Relaxed structures from a DFT study of a vacancy of Al at the 180° domain wall on (11-20) in wurtzite AlN

They can include metastable forms and reference structures, such as a clean host or a free molecule. Learned potentials proposed many of the starting structures, and made any amorphous part.

The defect with the wall at one place (Al119N120, charge -3), relaxed in r2SCAN+rVV10:
239
Lattice="9.9454 0 0 0 10.7515 0 -0.0003 2.6871 23.3518" pbc="T T T"
N 2.806 2.969 0.825
Al 4.72 2.981 0.819
N 7.775 2.971 0.823
Al 9.689 2.982 0.825
N 0.319 4.746 0.823
Al 2.233 4.732 0.817
N 5.29 4.746 0.82
Al 7.204 4.734 0.816
N 2.805 8.345 0.821
N 7.776 8.346 0.82
Al 4.72 8.357 0.816
Al 9.69 8.359 0.817
N 0.319 10.121 0.822
Al 2.232 10.109 0.817
N 5.291 10.121 0.82
Al 7.206 10.11 0.815
N 2.814 0.277 2.35
Al 4.705 0.275 2.342
N 7.786 0.278 2.349
Al 9.678 0.276 2.342
Al 2.219 2.064 2.344
Al 7.191 2.064 2.344
N 2.814 5.654 2.349
Al 4.705 5.651 2.341
N 7.786 5.654 2.349
Al 9.677 5.652 2.341
N 0.327 7.438 2.349
Al 2.219 7.44 2.341
N 5.3 7.438 2.349
Al 7.191 7.44 2.341
N 0.328 2.062 2.355
N 5.3 2.061 2.353
N 2.809 2.96 3.898
Al 4.707 2.962 3.902
N 7.782 2.961 3.899
Al 9.68 2.963 3.903
N 0.323 4.755 3.892
Al 2.22 4.753 3.898
N 5.296 4.754 3.895
Al 7.193 4.753 3.9
N 2.809 8.336 3.895
Al 4.707 8.338 3.9
N 7.781 8.337 3.896
Al 9.679 8.339 3.898
N 0.322 10.131 3.896
Al 2.22 10.128 3.9
N 5.295 10.13 3.897
Al 7.193 10.129 3.9
N 0.328 2.061 5.444
N 5.301 2.061 5.446
N 2.817 5.654 5.439
N 7.787 5.654 5.443
N 0.328 7.439 5.44
N 5.301 7.438 5.443
N 2.815 11.028 5.443
N 7.786 11.029 5.445
Al 2.218 2.063 5.459
Al 7.192 2.065 5.461
Al 4.707 5.651 5.456
Al 9.678 5.652 5.452
Al 2.219 7.439 5.457
Al 7.192 7.44 5.457
Al 4.706 11.026 5.459
Al 9.678 11.028 5.457
N 2.807 2.967 6.973
Al 4.72 2.98 6.986
N 7.778 2.97 6.976
Al 9.693 2.983 6.985
N 0.325 4.743 6.955
Al 2.236 4.731 6.976
N 5.292 4.743 6.969
Al 7.207 4.735 6.986
N 2.807 8.345 6.971
N 7.776 8.347 6.971
Al 4.72 8.356 6.984
Al 9.69 8.358 6.979
N 0.32 10.121 6.969
Al 2.233 10.108 6.982
N 5.292 10.12 6.974
Al 7.206 10.11 6.985
Al 2.904 2.045 8.63
Al 7.884 2.048 8.636
N 4.821 2.054 8.604
N 9.797 2.054 8.599
Al 0.423 5.67 8.609
N 2.34 5.656 8.589
Al 5.392 5.665 8.628
N 7.303 5.656 8.602
Al 2.906 7.417 8.626
N 4.821 7.431 8.601
Al 7.88 7.417 8.628
N 9.795 7.432 8.589
Al 0.42 11.044 8.626
N 2.337 11.031 8.601
Al 5.394 11.044 8.63
N 7.307 11.035 8.604
N 2.313 2.962 10.132
N 7.291 2.965 10.141
N 4.793 4.743 10.12
N 9.78 4.753 10.083
Al 0.424 8.326 10.15
N 2.316 8.337 10.127
N 7.287 8.341 10.127
Al 2.915 10.117 10.148
N 4.805 10.118 10.131
N 9.777 10.111 10.117
Al 0.417 2.973 10.162
Al 5.401 2.965 10.156
Al 2.902 4.751 10.151
Al 7.901 4.756 10.168
Al 5.399 8.33 10.155
Al 7.888 10.122 10.153
N 9.781 2.023 11.66
Al 2.895 2.061 11.707
N 4.794 2.052 11.675
Al 7.894 2.066 11.721
Al 0.399 5.629 11.735
N 2.308 5.646 11.669
Al 5.385 5.641 11.704
N 7.261 5.658 11.672
Al 2.888 7.427 11.714
N 4.785 7.439 11.681
Al 7.876 7.428 11.711
N 9.768 7.441 11.669
Al 0.422 11.014 11.692
N 2.322 11.014 11.675
Al 5.393 11.022 11.706
N 7.286 11.018 11.685
N 9.685 4.633 13.05
N 2.304 2.937 13.237
N 7.258 2.931 13.25
Al 5.38 2.955 13.248
N 4.794 4.718 13.194
N 2.304 8.34 13.232
N 7.258 8.333 13.222
Al 2.888 10.115 13.25
N 4.788 10.133 13.238
N 9.776 10.142 13.213
Al 0.392 2.985 13.253
Al 2.861 4.755 13.27
Al 7.901 4.755 13.272
Al 0.392 8.304 13.282
Al 5.381 8.333 13.254
Al 7.887 10.102 13.252
N 9.763 2.039 14.798
Al 2.878 2.063 14.799
N 4.779 2.052 14.798
Al 7.871 2.056 14.799
N 2.593 5.64 14.798
Al 5.259 5.641 14.799
N 7.205 5.638 14.799
Al 2.86 7.408 14.799
Al 7.9 7.405 14.799
N 4.794 7.488 14.798
N 9.688 7.63 14.798
Al 0.398 11.004 14.799
N 2.303 11.012 14.798
Al 5.382 11.019 14.799
N 7.28 11.003 14.798
N 7.257 2.931 16.347
Al 0.391 2.986 16.343
Al 5.38 2.955 16.348
Al 2.861 4.755 16.326
Al 7.9 4.754 16.325
Al 0.391 8.304 16.314
Al 5.38 8.333 16.342
Al 2.887 10.115 16.346
Al 7.886 10.102 16.344
N 2.303 2.937 16.36
N 4.794 4.718 16.403
N 2.303 8.34 16.365
N 7.258 8.333 16.375
N 4.787 10.133 16.36
N 9.775 10.142 16.384
N 9.684 4.633 16.547
Al 2.892 2.061 17.892
Al 7.891 2.067 17.878
Al 0.396 5.628 17.864
N 2.306 5.646 17.926
Al 5.382 5.64 17.895
N 7.258 5.659 17.925
Al 2.885 7.428 17.885
N 4.782 7.438 17.914
Al 7.874 7.429 17.888
N 9.766 7.44 17.927
Al 0.42 11.013 17.907
N 2.319 11.015 17.92
Al 5.39 11.021 17.893
N 7.284 11.019 17.911
N 4.791 12.802 17.921
N 9.779 12.774 17.936
Al 0.411 2.972 19.43
Al 5.395 2.963 19.436
Al 2.897 4.753 19.441
Al 7.896 4.756 19.424
Al 0.418 8.324 19.442
Al 5.393 8.328 19.437
Al 2.909 10.118 19.444
Al 7.882 10.123 19.438
N 2.315 2.958 19.468
N 7.292 2.96 19.459
N 4.795 4.747 19.48
N 9.783 4.759 19.515
N 2.317 8.332 19.472
N 7.287 8.335 19.471
N 4.806 10.122 19.468
N 9.778 10.115 19.481
Al 5.404 5.646 21
Al 0.431 5.652 21.017
N 2.322 5.653 21.027
N 7.291 5.65 21.017
Al 2.916 7.435 21.001
N 4.806 7.434 21.017
Al 7.888 7.434 20.999
N 9.778 7.436 21.028
Al 0.429 11.027 21
N 2.321 11.027 21.015
Al 5.404 11.025 20.997
N 7.293 11.029 21.013
Al 2.914 12.814 20.996
N 4.806 12.809 21.014
Al 7.892 12.817 20.992
N 9.78 12.81 21.019
Al 0.42 2.981 22.523
N 2.337 2.967 22.545
Al 5.394 2.98 22.521
N 7.309 2.968 22.542
Al 2.909 4.731 22.528
Al 7.883 4.733 22.523
N 2.337 8.345 22.547
N 7.308 8.346 22.546
Al 0.421 8.358 22.527
Al 5.394 8.355 22.522
Al 2.907 10.108 22.524
N 4.823 10.12 22.544
Al 7.881 10.109 22.522
N 9.796 10.122 22.549
N 4.824 4.742 22.55
N 9.797 4.743 22.564

The defect with the wall at one place (Al119N120, charge -3), relaxed in r2SCAN+rVV10:
239
Lattice="9.9454 0 0 0 10.7515 0 -0.0003 2.6871 23.3518" pbc="T T T"
N 2.792 2.972 0.811
Al 4.706 2.981 0.836
N 7.763 2.967 0.807
Al 9.68 2.981 0.832
N 0.303 4.743 0.805
Al 2.216 4.737 0.842
N 5.279 4.743 0.81
Al 7.196 4.734 0.837
N 2.796 8.345 0.809
N 7.76 8.345 0.795
Al 4.707 8.354 0.834
Al 9.677 8.358 0.816
N 0.305 10.121 0.796
Al 2.219 10.105 0.834
N 5.279 10.119 0.807
Al 7.193 10.105 0.832
N 2.813 0.278 2.334
N 7.784 0.274 2.334
N 0.323 2.047 2.324
N 5.295 2.054 2.338
N 2.809 5.654 2.347
N 7.786 5.651 2.338
N 0.32 7.441 2.29
N 5.306 7.431 2.327
Al 2.212 2.059 2.36
Al 7.185 2.054 2.354
Al 4.699 5.653 2.362
Al 9.683 5.661 2.368
Al 2.199 7.444 2.374
Al 7.197 7.439 2.358
Al 4.701 11.018 2.362
Al 9.675 11.014 2.357
N 2.814 2.955 3.891
Al 4.707 2.959 3.912
N 7.778 2.951 3.882
Al 9.678 2.951 3.898
N 0.319 4.712 3.867
N 5.306 4.74 3.882
Al 7.205 4.749 3.914
Al 2.206 4.755 3.928
N 2.839 8.347 3.878
Al 4.715 8.33 3.91
N 7.792 8.334 3.876
Al 9.701 8.318 3.942
N 0.331 10.13 3.875
Al 2.223 10.117 3.918
N 5.315 10.127 3.888
Al 7.212 10.116 3.921
N 0.414 7.323 5.258
N 0.323 2.079 5.42
N 5.311 2.07 5.444
N 7.796 5.626 5.443
N 5.305 7.406 5.401
N 2.841 11.022 5.428
N 7.796 11.029 5.438
Al 2.213 2.039 5.458
Al 7.212 2.053 5.456
N 2.841 5.62 5.456
Al 4.719 5.644 5.455
Al 9.708 5.674 5.46
Al 2.199 7.444 5.479
Al 7.238 7.444 5.476
Al 4.719 11.022 5.46
Al 9.707 10.993 5.488
N 2.819 2.94 7.005
N 7.796 2.949 7.004
Al 9.702 2.942 7.005
Al 4.717 2.956 7.005
N 0.336 4.728 7.005
Al 2.228 4.745 7.005
N 5.321 4.741 7.005
Al 7.222 4.752 7.005
N 2.895 8.328 7.005
Al 4.841 8.33 7.005
N 7.505 8.329 7.004
Al 2.2 10.094 7.005
Al 7.24 10.097 7.005
N 5.306 10.177 7.005
N 0.412 10.318 7.004
Al 9.709 5.675 8.549
Al 2.2 7.443 8.531
Al 7.239 7.444 8.532
Al 4.719 11.022 8.548
Al 9.708 10.993 8.521
Al 2.213 2.039 8.55
N 0.324 2.079 8.59
N 5.312 2.071 8.566
Al 7.213 2.052 8.552
N 2.842 5.62 8.554
Al 4.72 5.644 8.554
N 7.797 5.626 8.566
N 5.306 7.406 8.609
N 2.842 11.022 8.581
N 7.796 11.029 8.571
N 0.416 7.323 8.752
N 2.816 2.956 10.117
Al 4.71 2.958 10.1
N 7.781 2.952 10.126
Al 9.68 2.95 10.113
N 0.321 4.711 10.142
N 5.309 4.74 10.127
Al 7.208 4.75 10.098
Al 2.208 4.755 10.084
N 2.841 8.347 10.131
Al 4.718 8.329 10.102
N 7.794 8.335 10.132
Al 9.703 8.317 10.07
N 0.334 10.129 10.133
Al 2.226 10.117 10.094
N 5.317 10.126 10.12
Al 7.215 10.116 10.091
Al 2.217 2.06 11.644
Al 7.191 2.055 11.65
Al 4.705 5.651 11.643
Al 9.688 5.66 11.636
Al 2.203 7.445 11.63
Al 7.203 7.441 11.647
Al 4.707 11.016 11.643
Al 9.681 11.012 11.648
N 0.322 2.052 11.687
N 5.294 2.059 11.674
N 2.807 5.649 11.665
N 7.785 5.646 11.674
N 0.317 7.447 11.721
N 5.305 7.436 11.686
N 2.812 11.024 11.678
N 7.782 11.021 11.678
N 2.807 2.966 13.219
Al 4.696 2.962 13.203
N 7.779 2.964 13.222
Al 9.671 2.963 13.206
N 0.32 4.747 13.225
N 5.293 4.746 13.22
Al 2.208 4.754 13.198
Al 7.186 4.751 13.202
N 2.809 8.339 13.223
Al 4.696 8.335 13.206
N 7.777 8.342 13.233
Al 9.668 8.34 13.223
N 0.322 10.125 13.234
Al 2.211 10.122 13.205
N 5.294 10.122 13.223
Al 7.184 10.123 13.207
Al 2.219 2.046 14.728
Al 7.192 2.045 14.73
N 2.791 5.656 14.748
Al 4.705 5.668 14.728
Al 9.679 5.669 14.729
Al 2.217 7.421 14.729
Al 7.19 7.419 14.734
Al 4.706 11.044 14.728
Al 9.679 11.047 14.733
N 0.304 2.058 14.755
N 5.277 2.057 14.75
N 7.762 5.655 14.751
N 0.302 7.431 14.769
N 5.276 7.431 14.756
N 2.792 11.034 14.752
N 7.763 11.033 14.753
Al 0.409 2.983 16.375
N 2.324 2.97 16.378
Al 5.38 2.981 16.374
N 7.294 2.969 16.379
Al 2.894 4.734 16.373
N 4.809 4.745 16.378
Al 7.868 4.733 16.375
N 9.781 4.745 16.38
N 2.325 8.346 16.381
N 7.294 8.344 16.383
Al 0.411 8.358 16.383
Al 5.38 8.356 16.377
Al 2.896 10.109 16.375
N 4.81 10.121 16.378
Al 7.867 10.108 16.375
N 9.781 10.121 16.381
Al 2.909 2.064 17.899
N 4.8 2.062 17.907
Al 7.881 2.063 17.899
N 9.772 2.062 17.907
Al 0.422 5.652 17.9
N 2.313 5.653 17.908
Al 5.394 5.65 17.9
N 7.286 5.652 17.908
Al 2.909 7.44 17.902
N 4.8 7.436 17.911
Al 7.881 7.439 17.902
N 9.772 7.437 17.913
Al 0.422 11.028 17.899
N 2.314 11.029 17.908
Al 5.395 11.026 17.899
N 7.285 11.029 17.907
Al 0.42 2.963 19.457
N 2.318 2.96 19.454
Al 5.393 2.962 19.458
N 7.291 2.96 19.454
Al 2.906 4.753 19.459
N 4.804 4.754 19.455
Al 7.879 4.752 19.458
N 9.777 4.755 19.454
Al 0.42 8.338 19.461
N 2.318 8.336 19.457
Al 5.393 8.337 19.46
N 7.29 8.335 19.456
Al 2.906 10.128 19.458
N 4.804 10.13 19.453
Al 7.879 10.128 19.456
N 9.777 10.13 19.45
Al 0.422 5.652 21.016
N 2.313 5.653 21.003
Al 5.394 5.65 21.017
N 7.285 5.652 21.002
Al 2.907 7.44 21.02
N 4.798 7.436 21.004
Al 7.881 7.438 21.017
N 9.772 7.437 21.003
Al 0.421 11.027 21.01
N 2.313 11.029 21.001
Al 5.393 11.026 21.015
N 7.283 11.029 20.997
Al 2.908 12.815 21.016
N 4.799 12.813 21.001
Al 7.88 12.814 21.015
N 9.772 12.814 20.998
Al 0.41 2.982 22.538
N 2.324 2.971 22.53
Al 5.379 2.98 22.542
N 7.293 2.969 22.529
Al 2.894 4.734 22.544
N 4.808 4.744 22.533
Al 7.867 4.731 22.54
N 9.78 4.745 22.527
N 2.322 8.346 22.535
N 7.293 8.342 22.531
Al 0.407 8.358 22.544
Al 5.38 8.355 22.544
Al 2.893 10.11 22.544
N 4.808 10.118 22.528
Al 7.863 10.107 22.535
N 9.774 10.118 22.514

The defect with the wall at one place (Al119N120, charge -3), relaxed in r2SCAN+rVV10:
239
Lattice="9.9454 0 0 0 10.7515 0 -0.0003 2.6871 23.3518" pbc="T T T"
N 2.799 2.97 0.813
Al 4.713 2.982 0.823
N 7.77 2.97 0.813
Al 9.685 2.984 0.821
N 0.311 4.747 0.814
Al 2.226 4.734 0.823
N 5.284 4.746 0.815
Al 7.199 4.734 0.824
N 2.798 8.345 0.816
N 7.769 8.345 0.817
Al 4.713 8.357 0.825
Al 9.684 8.359 0.827
N 0.311 10.122 0.81
Al 2.226 10.109 0.822
N 5.284 10.121 0.812
Al 7.198 10.109 0.823
N 2.809 0.278 2.34
Al 4.7 0.275 2.346
N 7.78 0.278 2.341
Al 9.671 0.277 2.341
N 0.322 2.063 2.339
Al 2.213 2.064 2.346
N 5.295 2.062 2.343
Al 7.186 2.064 2.348
N 2.809 5.653 2.343
Al 4.7 5.651 2.349
N 7.781 5.654 2.345
Al 9.672 5.653 2.348
N 0.322 7.438 2.345
Al 2.213 7.44 2.349
N 5.295 7.436 2.345
Al 7.186 7.44 2.352
N 2.806 2.962 3.887
Al 4.703 2.961 3.908
N 7.777 2.962 3.888
Al 9.674 2.964 3.903
N 0.318 4.756 3.888
Al 2.215 4.753 3.905
N 5.292 4.754 3.891
Al 7.19 4.754 3.909
N 2.806 8.335 3.891
Al 4.704 8.337 3.91
N 7.778 8.336 3.894
Al 9.676 8.339 3.911
N 0.319 10.13 3.874
Al 2.215 10.128 3.903
N 5.293 10.128 3.884
Al 7.19 10.128 3.907
N 0.325 2.061 5.425
N 5.299 2.06 5.439
N 2.814 5.653 5.436
N 7.783 5.654 5.444
N 0.322 7.437 5.441
N 5.3 7.434 5.441
N 2.818 11.03 5.426
N 7.783 11.029 5.436
Al 9.676 11.026 5.45
Al 2.214 2.058 5.457
Al 7.189 2.062 5.465
Al 4.704 5.65 5.465
Al 9.675 5.653 5.466
Al 2.21 7.439 5.465
Al 7.194 7.444 5.475
Al 4.704 11.024 5.458
N 0.336 10.125 6.924
N 2.801 2.962 6.963
Al 4.711 2.971 6.992
N 7.778 2.97 6.965
Al 9.692 2.969 6.984
N 0.326 4.729 6.953
Al 2.234 4.722 6.978
N 5.288 4.736 6.97
Al 7.204 4.729 6.992
N 2.802 8.344 6.967
Al 4.713 8.356 6.99
N 7.777 8.351 6.98
Al 9.697 8.373 7.008
Al 2.225 10.114 6.98
N 5.287 10.114 6.957
Al 7.205 10.116 7.001
Al 2.882 2.033 8.634
Al 7.883 2.034 8.633
N 4.795 2.054 8.606
N 9.794 2.053 8.587
N 2.342 5.643 8.591
Al 0.424 5.651 8.613
Al 5.388 5.665 8.628
N 7.298 5.654 8.606
Al 2.89 7.416 8.626
N 4.806 7.418 8.595
Al 7.897 7.42 8.642
N 9.802 7.386 8.578
N 2.333 11.025 8.587
Al 5.376 11.039 8.626
N 7.265 11.05 8.598
Al 0.406 11.021 8.653
N 9.683 9.998 9.93
N 2.307 2.968 10.13
Al 5.394 2.959 10.148
N 7.265 2.962 10.118
Al 2.901 4.736 10.143
Al 7.898 4.725 10.145
N 4.793 4.752 10.137
N 9.78 4.76 10.111
N 2.307 8.315 10.134
Al 5.392 8.331 10.14
N 7.263 8.31 10.146
Al 0.403 8.359 10.142
N 4.799 10.087 10.093
Al 0.404 2.929 10.178
Al 2.878 10.126 10.163
Al 7.907 10.128 10.16
Al 2.867 2.031 11.696
Al 7.906 2.028 11.697
N 4.801 2.112 11.694
N 9.693 2.253 11.693
Al 0.403 5.628 11.696
N 2.309 5.635 11.693
Al 5.389 5.643 11.697
N 7.287 5.626 11.694
Al 2.884 7.438 11.696
N 4.785 7.428 11.694
Al 7.877 7.432 11.696
N 9.769 7.414 11.693
N 2.601 11.014 11.691
Al 5.263 11.016 11.697
N 7.21 11.013 11.693
Al 0.395 2.927 13.21
Al 5.384 2.957 13.239
Al 2.89 4.739 13.242
Al 7.89 4.726 13.24
Al 5.382 8.33 13.244
N 7.261 8.306 13.243
Al 0.394 8.361 13.238
Al 2.863 10.13 13.221
Al 7.902 10.129 13.22
N 2.307 2.963 13.261
N 7.261 2.957 13.271
N 4.791 4.757 13.256
N 9.779 4.765 13.28
N 2.306 8.312 13.256
N 4.797 10.092 13.3
N 9.686 10.008 13.442
Al 2.886 2.051 14.781
N 4.784 2.061 14.811
Al 7.875 2.052 14.784
N 9.767 2.064 14.823
Al 0.421 5.637 14.803
N 2.32 5.638 14.816
Al 5.391 5.645 14.79
N 7.285 5.642 14.807
Al 2.893 7.436 14.787
N 4.792 7.426 14.817
Al 7.893 7.441 14.774
N 9.78 7.398 14.832
Al 0.397 11.004 14.759
N 2.307 11.021 14.822
Al 5.383 11.015 14.792
N 7.26 11.033 14.821
Al 0.417 2.947 16.34
Al 5.392 2.951 16.335
Al 2.907 4.743 16.342
Al 7.881 4.747 16.336
Al 0.41 8.346 16.328
Al 5.393 8.338 16.334
Al 2.895 10.129 16.339
Al 7.895 10.132 16.322
N 2.316 2.956 16.367
N 7.286 2.96 16.367
N 4.804 4.745 16.364
N 9.777 4.738 16.377
N 2.313 8.333 16.363
N 7.291 8.336 16.354
N 4.793 10.122 16.375
N 9.781 10.133 16.41
Al 2.909 2.061 17.894
N 4.807 2.061 17.915
Al 7.882 2.06 17.892
N 9.779 2.064 17.925
Al 0.422 5.648 17.894
N 2.322 5.647 17.913
Al 5.397 5.646 17.891
N 7.294 5.649 17.911
Al 2.907 7.441 17.89
N 4.807 7.437 17.912
Al 7.885 7.443 17.885
N 9.781 7.438 17.917
Al 0.425 11.025 17.91
N 2.323 11.025 17.925
Al 5.397 11.019 17.894
N 7.291 11.022 17.915
Al 0.426 2.963 19.448
Al 5.4 2.959 19.444
Al 2.913 4.752 19.445
Al 7.886 4.752 19.443
Al 0.425 8.338 19.444
Al 5.399 8.335 19.443
Al 2.914 10.127 19.449
Al 7.886 10.128 19.444
N 2.325 2.961 19.466
N 7.296 2.96 19.464
N 4.811 4.752 19.463
N 9.783 4.754 19.467
N 2.324 8.335 19.464
N 7.297 8.335 19.461
N 4.811 10.126 19.469
N 9.783 10.128 19.482
Al 0.43 5.652 21.006
N 2.321 5.653 21.01
Al 5.403 5.65 21.004
N 7.293 5.652 21.009
Al 2.916 7.439 21.005
N 4.807 7.436 21.01
Al 7.89 7.439 21.003
N 9.78 7.437 21.012
Al 0.43 11.027 21.014
N 2.322 11.028 21.015
Al 5.404 11.025 21.007
N 7.293 11.028 21.012
Al 2.917 12.814 21.006
N 4.808 12.812 21.01
Al 7.889 12.814 21.005
N 9.78 12.814 21.013
Al 0.417 2.983 22.529
N 2.333 2.969 22.539
Al 5.39 2.981 22.529
N 7.304 2.969 22.539
Al 2.904 4.733 22.529
N 4.819 4.745 22.539
Al 7.876 4.733 22.529
N 9.791 4.746 22.539
N 2.332 8.344 22.539
N 7.305 8.344 22.539
Al 0.417 8.358 22.53
Al 5.39 8.356 22.529
Al 2.904 10.108 22.532
N 4.819 10.12 22.542
Al 7.876 10.108 22.532
N 9.791 10.121 22.546

The defect with the wall at one place (Al119N120, charge -3), relaxed in r2SCAN+rVV10:
239
Lattice="9.9454 0 0 0 10.7515 0 -0.0003 2.6871 23.3518" pbc="T T T"
N 2.794 2.969 0.812
Al 4.708 2.983 0.822
N 7.765 2.97 0.812
Al 9.68 2.984 0.821
N 0.307 4.747 0.814
Al 2.222 4.733 0.823
N 5.279 4.747 0.814
Al 7.194 4.734 0.823
N 2.794 8.344 0.816
N 7.764 8.345 0.816
Al 4.709 8.358 0.825
Al 9.68 8.359 0.826
N 0.307 10.122 0.81
Al 2.221 10.108 0.821
N 5.279 10.122 0.812
Al 7.194 10.109 0.821
N 2.803 0.278 2.339
Al 4.693 0.276 2.345
N 7.774 0.279 2.34
Al 9.665 0.277 2.341
N 0.315 2.064 2.339
Al 2.206 2.063 2.345
N 5.288 2.062 2.342
Al 7.179 2.064 2.346
N 2.803 5.653 2.343
Al 4.693 5.652 2.348
N 7.775 5.654 2.343
Al 9.666 5.654 2.346
N 0.316 7.438 2.345
Al 2.206 7.439 2.349
N 5.289 7.437 2.345
Al 7.18 7.44 2.35
N 2.797 2.962 3.887
Al 4.694 2.961 3.907
N 7.768 2.963 3.887
Al 9.666 2.964 3.903
N 0.31 4.756 3.886
Al 2.208 4.753 3.907
N 5.283 4.754 3.89
Al 7.181 4.755 3.909
N 2.797 8.336 3.891
Al 4.696 8.337 3.91
N 7.77 8.338 3.892
Al 9.669 8.339 3.912
N 0.311 10.13 3.874
Al 2.207 10.129 3.904
N 5.284 10.128 3.884
Al 7.181 10.129 3.905
N 0.309 2.066 5.428
N 5.284 2.065 5.438
N 2.799 5.649 5.44
N 7.77 5.652 5.441
N 0.309 7.443 5.443
N 5.288 7.44 5.441
N 2.802 11.025 5.429
N 7.767 11.026 5.432
Al 9.665 11.026 5.443
Al 2.205 2.061 5.455
Al 7.181 2.064 5.458
Al 4.696 5.65 5.46
Al 9.669 5.653 5.457
Al 2.205 7.442 5.462
Al 7.188 7.446 5.467
Al 4.696 11.023 5.455
N 0.323 10.131 6.945
N 2.8 2.961 6.982
Al 4.687 2.959 7.016
N 7.772 2.97 6.984
Al 9.664 2.954 7.014
N 0.317 4.739 6.974
Al 2.205 4.742 7.013
N 5.291 4.745 6.988
Al 7.182 4.75 7.018
N 2.809 8.337 6.987
Al 4.697 8.34 7.019
N 7.779 8.343 6.999
Al 9.674 8.354 7.043
Al 2.202 10.126 7.01
N 5.29 10.121 6.976
Al 7.182 10.134 7.027
Al 2.212 2.032 8.541
Al 7.182 2.045 8.539
N 0.31 2.055 8.504
N 5.262 2.058 8.521
N 2.807 5.644 8.514
Al 4.714 5.665 8.537
N 7.772 5.653 8.524
Al 9.691 5.663 8.524
N 0.337 7.397 8.502
Al 2.226 7.409 8.537
N 5.289 7.422 8.517
N 2.799 11.03 8.502
Al 4.707 11.032 8.539
Al 9.679 11.027 8.538
N 7.741 11.055 8.511
Al 7.208 7.423 8.554
N 9.76 10.012 9.99
N 2.333 2.965 10.146
N 7.273 2.971 10.147
N 9.81 4.754 10.127
N 4.812 10.094 10.119
Al 0.401 2.942 10.2
Al 5.378 2.981 10.181
Al 2.889 4.719 10.172
Al 7.902 4.705 10.179
N 4.807 4.751 10.159
N 2.345 8.313 10.151
N 7.281 8.329 10.175
Al 0.419 8.371 10.18
Al 5.383 8.359 10.176
Al 2.839 10.119 10.19
Al 7.947 10.106 10.201
Al 2.874 2.022 11.692
Al 7.918 2.026 11.688
N 4.802 2.099 11.699
N 9.701 2.243 11.698
Al 0.419 5.628 11.694
N 2.315 5.638 11.697
Al 5.403 5.646 11.692
N 7.295 5.631 11.695
Al 2.902 7.434 11.693
N 4.795 7.423 11.699
Al 7.892 7.431 11.692
N 9.778 7.408 11.696
N 2.564 11.017 11.703
Al 5.298 11.017 11.689
N 7.229 11.014 11.695
Al 0.404 2.924 13.211
Al 5.39 2.955 13.241
Al 2.9 4.737 13.244
Al 7.898 4.724 13.243
Al 5.391 8.331 13.248
N 7.269 8.304 13.245
Al 0.405 8.357 13.243
Al 2.869 10.13 13.221
Al 7.91 10.126 13.229
N 2.316 2.963 13.261
N 7.268 2.955 13.269
N 4.8 4.756 13.254
N 9.787 4.763 13.278
N 2.316 8.309 13.256
N 4.805 10.095 13.292
N 9.692 10.001 13.449
Al 2.892 2.05 14.78
N 4.789 2.061 14.811
Al 7.88 2.051 14.782
N 9.773 2.062 14.823
Al 0.428 5.633 14.802
N 2.327 5.637 14.816
Al 5.398 5.644 14.789
N 7.291 5.641 14.807
Al 2.9 7.435 14.788
N 4.799 7.426 14.818
Al 7.9 7.44 14.775
N 9.787 7.394 14.833
Al 0.405 11.002 14.761
N 2.314 11.02 14.824
Al 5.387 11.015 14.79
N 7.264 11.033 14.822
Al 0.421 2.946 16.34
Al 5.396 2.95 16.335
Al 2.912 4.742 16.342
Al 7.886 4.746 16.337
Al 0.414 8.345 16.329
Al 5.398 8.337 16.335
Al 2.899 10.127 16.34
Al 7.899 10.131 16.323
N 2.32 2.955 16.367
N 7.291 2.959 16.366
N 4.809 4.744 16.364
N 9.781 4.736 16.377
N 2.318 8.332 16.363
N 7.296 8.335 16.355
N 4.798 10.121 16.375
N 9.786 10.132 16.412
Al 2.912 2.06 17.894
N 4.809 2.061 17.914
Al 7.884 2.059 17.892
N 9.781 2.063 17.925
Al 0.425 5.647 17.894
N 2.325 5.646 17.913
Al 5.4 5.646 17.891
N 7.296 5.649 17.91
Al 2.91 7.44 17.89
N 4.81 7.436 17.912
Al 7.888 7.442 17.886
N 9.783 7.437 17.917
Al 0.427 11.024 17.911
N 2.326 11.024 17.925
Al 5.399 11.019 17.893
N 7.293 11.021 17.915
Al 0.427 2.962 19.448
Al 5.4 2.959 19.443
Al 2.913 4.751 19.445
Al 7.886 4.751 19.443
Al 0.426 8.338 19.445
Al 5.4 8.335 19.443
Al 2.915 10.126 19.45
Al 7.887 10.127 19.444
N 2.325 2.96 19.465
N 7.297 2.96 19.464
N 4.811 4.751 19.462
N 9.784 4.753 19.467
N 2.325 8.334 19.464
N 7.297 8.334 19.461
N 4.812 10.126 19.468
N 9.783 10.127 19.482
Al 0.428 5.652 21.006
N 2.32 5.652 21.009
Al 5.402 5.65 21.004
N 7.292 5.652 21.008
Al 2.915 7.438 21.005
N 4.806 7.436 21.009
Al 7.888 7.438 21.003
N 9.779 7.437 21.012
Al 0.429 11.027 21.014
N 2.321 11.028 21.015
Al 5.402 11.025 21.006
N 7.292 11.027 21.012
Al 2.916 12.813 21.006
N 4.806 12.812 21.009
Al 7.888 12.813 21.005
N 9.779 12.813 21.013
Al 0.414 2.983 22.529
N 2.33 2.969 22.539
Al 5.386 2.981 22.528
N 7.301 2.968 22.538
Al 2.901 4.732 22.529
N 4.816 4.746 22.538
Al 7.873 4.732 22.528
N 9.788 4.747 22.539
N 2.329 8.343 22.539
N 7.302 8.343 22.538
Al 0.414 8.358 22.53
Al 5.387 8.357 22.529
Al 2.901 10.107 22.532
N 4.816 10.121 22.541
Al 7.873 10.108 22.531
N 9.788 10.121 22.546
